Relaxed structures: GaN/In0.125Ga0.875N on In0.25Ga0.75N(0001)

Each layer is strained to the substrate's lattice, and an alloy is one quasirandom cell.

A superlattice of the two layers (Ga44In4N48), relaxed in r2SCAN:
96
Lattice="6.544 0 0 -3.272 5.6673 0 0 0 30.966" pbc="T T T"
N 3.272 3.777 0.626
N 1.644 0.932 0.656
N 4.9 0.932 0.656
N 0 3.778 0.808
Ga 0 1.868 1.277
Ga 3.272 1.889 1.253
Ga -1.65 4.722 1.292
Ga 1.651 4.722 1.292
N 0 1.875 3.232
N 3.272 1.889 3.216
N -1.648 4.723 3.242
N 1.648 4.723 3.242
Ga 1.637 0.943 3.828
Ga 4.907 0.943 3.828
Ga 0 3.773 3.81
Ga 3.272 3.772 3.839
N 1.638 0.945 5.781
N 4.906 0.945 5.781
N 0 3.776 5.771
N 3.272 3.774 5.789
Ga 0 1.889 6.372
Ga 3.272 1.886 6.381
Ga -1.633 4.721 6.373
Ga 1.633 4.721 6.373
N 0 1.89 8.326
N 3.272 1.888 8.333
N -1.634 4.724 8.327
N 1.634 4.724 8.327
Ga 1.633 0.945 8.923
Ga 4.911 0.945 8.923
Ga 0 3.777 8.923
Ga 3.272 3.78 8.915
N 1.632 0.947 10.878
N 4.912 0.947 10.878
N 0 3.777 10.879
N 3.272 3.782 10.865
Ga 0 1.892 11.489
Ga 3.272 1.896 11.455
Ga -1.639 4.722 11.467
Ga 1.639 4.722 11.467
N 3.272 1.902 13.402
N -1.642 4.721 13.418
N 1.642 4.721 13.418
N 0 1.895 13.457
Ga 1.66 0.94 14.008
Ga 4.884 0.94 14.008
Ga 0 3.804 14.025
Ga 3.272 3.776 14.029
N 1.745 0.896 15.944
N 4.799 0.896 15.944
N 3.272 3.772 15.998
N 0 3.896 15.979
In 0 1.873 16.601
Ga 3.272 1.881 16.631
Ga -1.646 4.742 16.597
Ga 1.645 4.742 16.597
N 3.272 1.888 18.62
N -1.735 4.788 18.552
N 1.735 4.788 18.552
N 0 1.782 18.721
Ga 3.272 3.794 19.218
Ga 1.637 0.934 19.269
Ga 4.907 0.934 19.269
In 0 3.809 19.263
N 1.641 0.934 21.238
N 4.903 0.934 21.237
N 3.272 3.78 21.196
N 0 3.779 21.391
Ga 3.272 1.895 21.822
Ga 0 1.871 21.87
Ga -1.654 4.722 21.871
Ga 1.654 4.722 21.871
N 0 1.88 23.842
N 3.272 1.901 23.775
N -1.654 4.72 23.817
N 1.654 4.721 23.817
Ga 1.661 0.938 24.396
Ga 4.882 0.938 24.396
Ga 0 3.799 24.395
Ga 3.272 3.769 24.433
N 1.747 0.895 26.332
N 4.797 0.895 26.332
N 3.272 3.767 26.393
N 0 3.893 26.355
In 0 1.872 26.984
Ga 3.272 1.878 27.022
Ga -1.643 4.74 26.982
Ga 1.643 4.74 26.982
N -1.735 4.786 28.938
N 1.736 4.786 28.938
N 3.272 1.887 29.009
N 0 1.78 29.107
In 0 3.808 29.647
Ga 3.272 3.791 29.606
Ga 1.639 0.931 29.655
Ga 4.906 0.931 29.655

A superlattice of the two layers (Ga45In3N48), relaxed in r2SCAN:
96
Lattice="6.544 0 0 -3.272 5.6673 0 0 0 30.966" pbc="T T T"
N 3.272 1.888 0.647
N 0 1.873 0.661
N -1.648 4.723 0.671
N 1.648 4.723 0.671
Ga 0 3.772 1.24
Ga 1.637 0.943 1.263
Ga 4.907 0.943 1.263
Ga 3.272 3.772 1.272
N 1.638 0.944 3.219
N 4.906 0.944 3.219
N 0 3.775 3.206
N 3.272 3.773 3.225
Ga 0 1.889 3.812
Ga 3.272 1.886 3.821
Ga -1.633 4.72 3.813
Ga 1.633 4.72 3.813
N 0 1.888 5.771
N 3.272 1.887 5.778
N -1.635 4.721 5.772
N 1.635 4.721 5.772
Ga 1.635 0.943 6.372
Ga 4.909 0.943 6.372
Ga 0 3.777 6.372
Ga 3.272 3.778 6.371
N 1.635 0.943 8.329
N 4.91 0.943 8.329
N 0 3.778 8.329
N 3.272 3.78 8.329
Ga 0 1.89 8.928
Ga 3.272 1.889 8.92
Ga -1.635 4.722 8.928
Ga 1.635 4.722 8.928
N 0 1.891 10.888
N 3.272 1.89 10.874
N -1.634 4.722 10.889
N 1.634 4.722 10.889
Ga 1.641 0.947 11.479
Ga 4.903 0.947 11.479
Ga 0 3.779 11.497
Ga 3.272 3.773 11.481
N 1.644 0.951 13.433
N 4.9 0.951 13.433
N 3.272 3.77 13.434
N 0 3.778 13.469
Ga 0 1.867 14.03
Ga -1.656 4.735 14.033
Ga 1.655 4.735 14.033
Ga 3.272 1.889 14.062
N 0 1.773 15.975
N 3.272 1.889 16.037
N -1.735 4.781 15.978
N 1.734 4.781 15.978
Ga 1.624 0.94 16.641
Ga 4.92 0.94 16.641
In 0 3.777 16.638
Ga 3.272 3.791 16.636
N 1.63 0.945 18.619
N 4.913 0.945 18.619
N 3.272 3.783 18.607
N 0 3.777 18.773
Ga 3.272 1.894 19.214
Ga 0 1.877 19.281
Ga -1.652 4.729 19.259
Ga 1.652 4.729 19.259
N 3.272 1.9 21.173
N -1.651 4.726 21.211
N 1.651 4.726 21.211
N 0 1.884 21.251
Ga 1.662 0.94 21.804
Ga 4.882 0.94 21.804
Ga 0 3.804 21.803
Ga 3.272 3.773 21.825
N 1.747 0.896 23.741
N 4.797 0.896 23.741
N 3.272 3.769 23.793
N 0 3.895 23.765
In 0 1.874 24.397
Ga 3.272 1.88 24.433
Ga -1.644 4.74 24.393
Ga 1.644 4.74 24.393
N 3.272 1.887 26.423
N -1.736 4.785 26.352
N 1.736 4.785 26.352
N 0 1.78 26.522
Ga 3.272 3.791 27.026
Ga 1.638 0.931 27.072
Ga 4.906 0.931 27.072
In 0 3.808 27.066
N 1.645 0.932 29.043
N 4.899 0.932 29.043
N 3.272 3.776 29.014
N 0 3.778 29.196
Ga 3.272 1.888 29.646
Ga 0 1.867 29.667
Ga -1.651 4.723 29.684
Ga 1.651 4.723 29.684
